Relaxed surfaces of MgCs2C2O6 (R-3m)

Miller indices refer to the conventional cell with roughly a = 5.3 Å, c = 22.3 Å. A slab's termination, or an adsorbate's site, needn't be the most stable one. Unless it was free, the lattice is the bulk crystal's, which may come from another functional.

A (0001) slab (4 C, 4 Cs, 2 Mg and 12 O atoms), relaxed in r2SCAN+rVV10:
22
Lattice="5.2439 0 0 -2.6219 4.5413 0 0 0 28.1362" pbc="T T F"
Cs 0 0 8.113
O 2.622 0.224 9.424
O 1.505 2.159 9.424
O 3.739 2.159 9.424
C 2.622 1.514 9.459
Mg 0 3.028 10.607
C 0 0 11.765
O 0 1.29 11.798
O -1.504 3.896 11.798
O 1.504 3.896 11.798
Cs 2.622 1.514 13.07
Cs 0 3.028 15.066
O 1.117 0.645 16.339
O 4.126 0.645 16.339
O 2.622 3.251 16.339
C 0 0 16.371
Mg 2.622 1.514 17.529
O -1.117 2.383 18.713
O 1.117 2.383 18.713
C 0 3.028 18.677
O 0 4.317 18.713
Cs 0 0 20.023

A (0001) slab (6 C, 6 Cs, 3 Mg and 18 O atoms), relaxed in r2SCAN+rVV10 with the first 13 atoms held:
33
Lattice="5.2439 0 0 -2.6219 4.5413 0 0 0 35.0062" pbc="T T F"
Cs 2.622 1.514 13.076
Cs 0 3.028 15.06
C 0 0 16.347
O 1.111 0.641 16.315
O 4.133 0.641 16.315
O 2.622 3.259 16.315
Mg 2.622 1.514 17.503
O -1.111 2.386 18.691
O 1.111 2.386 18.691
C 0 3.028 18.659
O 0 4.31 18.691
Cs 0 0 19.946
Cs 2.622 1.514 21.93
Cs 0 0 8.113
O 2.622 0.224 9.424
O 1.505 2.159 9.424
O 3.739 2.159 9.424
C 2.622 1.514 9.459
Mg 0 3.028 10.607
C 0 0 11.765
O 0 1.29 11.798
O -1.504 3.896 11.798
O 1.504 3.896 11.798
O 0 1.737 23.209
C 0 3.028 23.241
O -1.117 3.673 23.209
O 1.117 3.673 23.209
Mg 0 0 24.399
C 2.622 1.514 25.547
O 1.505 0.869 25.583
O 3.739 0.869 25.583
O 2.622 2.804 25.583
Cs 0 3.028 26.893
